Relaxed crystal structures

CuTl2 (Fm-3m), relaxed in r2SCAN:
{"group": "Fm-3m", "cell": {"a": 6.553}, "sites": [["Cu", "4a", 0, 0, 0], ["Tl", "8c", 0.25, 0.25, 0.25]]}

Ac2Cu (I4/mmm), relaxed in PBE:
{"group": "I4/mmm", "cell": {"a": 3.856, "c": 13.582}, "sites": [["Cu", "2a", 0, 0, 0], ["Ac", "4e", 0, 0, 0.3644]]}

AcCuTl (P-6m2), relaxed in PBE:
{"group": "P-6m2", "cell": {"a": 4.846, "c": 4.09}, "sites": [["Ac", "1a", 0, 0, 0], ["Cu", "1d", "1/3", "2/3", 0.5], ["Tl", "1f", "2/3", "1/3", 0.5]]}

BaCuPb (P63/mmc), relaxed in r2SCAN:
{"group": "P6_3/mmc", "cell": {"a": 4.605, "c": 10.226}, "sites": [["Ba", "2a", 0, 0, 0], ["Cu", "2c", "1/3", "2/3", 0.25], ["Pb", "2d", "1/3", "2/3", 0.75]]}

Ba3Cu2Te (P3m1), relaxed in r2SCAN:
{"group": "P3m1", "cell": {"a": 4.608, "c": 12.751}, "sites": [["Ba", "1a", 0, 0, 0], ["Cu", "1b", "1/3", "2/3", 0.1526], ["Cu", "1c", "2/3", "1/3", 0.154], ["Ba", "1a", 0, 0, 0.3242], ["Te", "1b", "1/3", "2/3", 0.5026], ["Ba", "1c", "2/3", "1/3", 0.6676]]}

Ac2Cu (P-3m1), relaxed in PBE:
{"group": "P-3m1", "cell": {"a": 4.226, "c": 13.944}, "sites": [["Cu", "2d", "1/3", "2/3", 0.0004], ["Ac", "2c", 0, 0, 0.1478], ["Ac", "2d", "1/3", "2/3", 0.3882]]}

Ac2Cu (P-3m1), relaxed in r2SCAN:
{"group": "P-3m1", "cell": {"a": 4.22, "c": 14.021}, "sites": [["Cu", "2d", "1/3", "2/3", 0.0006], ["Ac", "2c", 0, 0, 0.1461], ["Ac", "2d", "1/3", "2/3", 0.3889]]}

Ac2Cu (R-3m), relaxed in PBE:
{"group": "R-3m", "cell": {"a": 4.216, "c": 41.975}, "sites": [["Cu", "6c", 0, 0, 0.3334], ["Ac", "6c", 0, 0, 0.05], ["Ac", "6c", 0, 0, 0.2037]]}

Ac2Cu (R-3m), relaxed in r2SCAN:
{"group": "R-3m", "cell": {"a": 4.214, "c": 42.076}, "sites": [["Cu", "6c", 0, 0, 0.3332], ["Ac", "6c", 0, 0, 0.0495], ["Ac", "6c", 0, 0, 0.2035]]}

CuIn2 (Fm-3m), relaxed in PBEsol:
{"group": "Fm-3m", "cell": {"a": 6.259}, "sites": [["Cu", "4a", 0, 0, 0], ["In", "8c", 0.25, 0.25, 0.25]]}

CuIn2 (Cmce), relaxed in r2SCAN:
{"group": "Cmce", "cell": {"a": 12.029, "b": 6.331, "c": 6.375}, "sites": [["Cu", "8d", 0.1147, 0, 0], ["In", "8e", 0.25, 0.2495, 0.25], ["In", "8f", 0, 0.3307, 0.1703]]}

CuIn2 (P4/mmm), relaxed in r2SCAN:
{"group": "P4/mmm", "cell": {"a": 3.12, "c": 6.276}, "sites": [["Cu", "1a", 0, 0, 0], ["In", "2h", 0.5, 0.5, 0.2702]]}
